Relaxed structures: Zn0.25Cd0.75Se/Cd0.25Mg0.75Se on Zn0.25Cd0.75Se(001)

Each layer is strained to the substrate's lattice, and an alloy is one quasirandom cell.

Bulk Cd0.25Mg0.75Se, strained in its (001) plane (4 Cd, 12 Mg and 16 Se atoms), relaxed in r2SCAN+rVV10:
32
Lattice="8.4825 0 0 0 8.4825 0 0 0 11.8879" pbc="T T T"
Mg 4.268 4.253 0.721
Mg 8.454 4.265 0.744
Mg 4.267 8.467 0.715
Cd 8.45 8.473 0.726
Se 2.125 4.241 2.137
Se 6.358 4.242 2.238
Se 2.17 8.478 2.183
Se 6.304 8.472 2.28
Cd 2.127 2.132 3.739
Mg 6.361 2.123 3.712
Cd 2.129 6.345 3.745
Mg 6.362 6.349 3.718
Se 8.43 2.121 5.248
Se 8.428 6.361 5.244
Se 4.299 2.124 5.258
Se 4.304 6.359 5.254
Mg 4.251 -0.001 6.705
Mg 4.25 4.244 6.705
Mg 8.471 4.244 6.706
Mg 8.473 8.481 6.705
Se 2.123 4.297 8.128
Se 2.121 8.433 8.137
Se 6.357 4.243 8.177
Se 6.362 8.48 8.184
Mg 6.36 2.122 9.625
Mg 6.341 6.359 9.64
Cd 2.139 2.127 9.655
Mg 2.121 6.362 9.658
Se 8.428 2.181 11.134
Se 8.466 6.31 11.083
Se 4.24 6.359 11.127
Se 4.311 2.119 11.174

A superlattice of the two layers (24 Cd, 17 Mg, 48 Se and 7 Zn atoms), relaxed in r2SCAN:
96
Lattice="8.4825 0 0 0 8.4825 0 0 0 35.8092" pbc="T T T"
Cd 0.048 4.24 0.745
Cd 4.179 4.239 0.779
Zn 0.046 8.48 0.781
Cd 4.188 8.481 0.774
Se 6.471 8.468 2.134
Se 6.362 4.259 2.237
Se 2.01 8.475 2.307
Se 2.105 4.246 2.409
Zn 2.092 2.099 3.686
Cd 6.37 2.093 3.709
Zn 2.093 6.381 3.713
Cd 6.373 6.394 3.763
Se 0.113 2.12 5.132
Se 4.113 2.109 5.098
Se 0.129 6.362 5.187
Se 4.101 6.369 5.152
Cd 0.066 0.024 6.726
Cd 4.171 0.022 6.717
Cd 0.056 4.216 6.735
Cd 4.163 4.215 6.723
Se 6.36 0.003 8.2
Se 6.359 4.241 8.233
Se 2.119 0.112 8.372
Se 2.103 4.117 8.403
Zn 2.101 2.094 9.822
Cd 6.397 2.103 9.813
Cd 2.099 6.371 9.798
Cd 6.403 6.382 9.803
Se 4.127 2.112 11.206
Se 0.129 2.006 11.313
Se 4.241 6.365 11.314
Se 0.022 6.477 11.422
Zn 0.08 0.028 12.825
Cd 4.166 0.03 12.837
Cd 0.077 4.211 12.805
Cd 4.149 4.206 12.81
Se 6.478 0.035 14.147
Se 6.352 4.223 14.237
Se 2.011 0.01 14.406
Se 2.116 4.237 14.496
Cd 6.365 6.397 15.716
Zn 2.104 2.104 15.792
Cd 6.365 2.099 15.777
Zn 2.103 6.384 15.777
Se 4.132 2.102 17.214
Se 0.098 2.174 17.222
Se 0.086 6.315 17.196
Se 4.143 6.386 17.189
Mg 4.222 4.249 18.641
Mg 0.012 4.251 18.707
Cd 0.005 8.48 18.708
Mg 4.22 8.479 18.672
Se 2.134 4.245 20.131
Se 6.342 4.24 20.13
Se 2.18 -0.001 20.202
Se 6.291 0.004 20.199
Mg 6.353 2.137 21.646
Mg 6.354 6.347 21.634
Cd 2.129 2.142 21.734
Cd 2.131 6.343 21.737
Se 4.321 2.127 23.22
Se 8.405 2.125 23.202
Se 4.329 6.358 23.208
Se 8.399 6.36 23.19
Mg 4.269 4.248 24.654
Mg 8.457 4.247 24.651
Mg 4.269 8.479 24.653
Mg 8.459 8.478 24.65
Se 6.359 4.242 26.131
Se 2.127 4.301 26.057
Se 2.125 8.427 26.072
Se 6.363 8.479 26.144
Cd 2.145 2.13 27.594
Mg 6.351 2.127 27.576
Mg 2.138 6.356 27.604
Mg 6.349 6.353 27.588
Se 8.474 6.296 29.014
Se 4.315 2.134 29.129
Se 8.423 2.184 29.063
Se 4.256 6.346 29.08
Mg 4.285 8.468 30.535
Cd 8.438 8.468 30.534
Mg 4.289 4.253 30.595
Mg 8.452 4.255 30.569
Se 2.111 4.242 31.959
Se 2.171 8.478 31.955
Se 6.392 4.247 32.114
Se 6.309 8.473 32.113
Cd 2.101 2.11 33.532
Cd 2.101 6.369 33.539
Mg 6.396 2.108 33.571
Mg 6.396 6.37 33.587
Se 4.279 2.125 35.015
Se 4.276 6.355 35.018
Se 8.464 1.996 35.116
Se 8.467 6.481 35.118
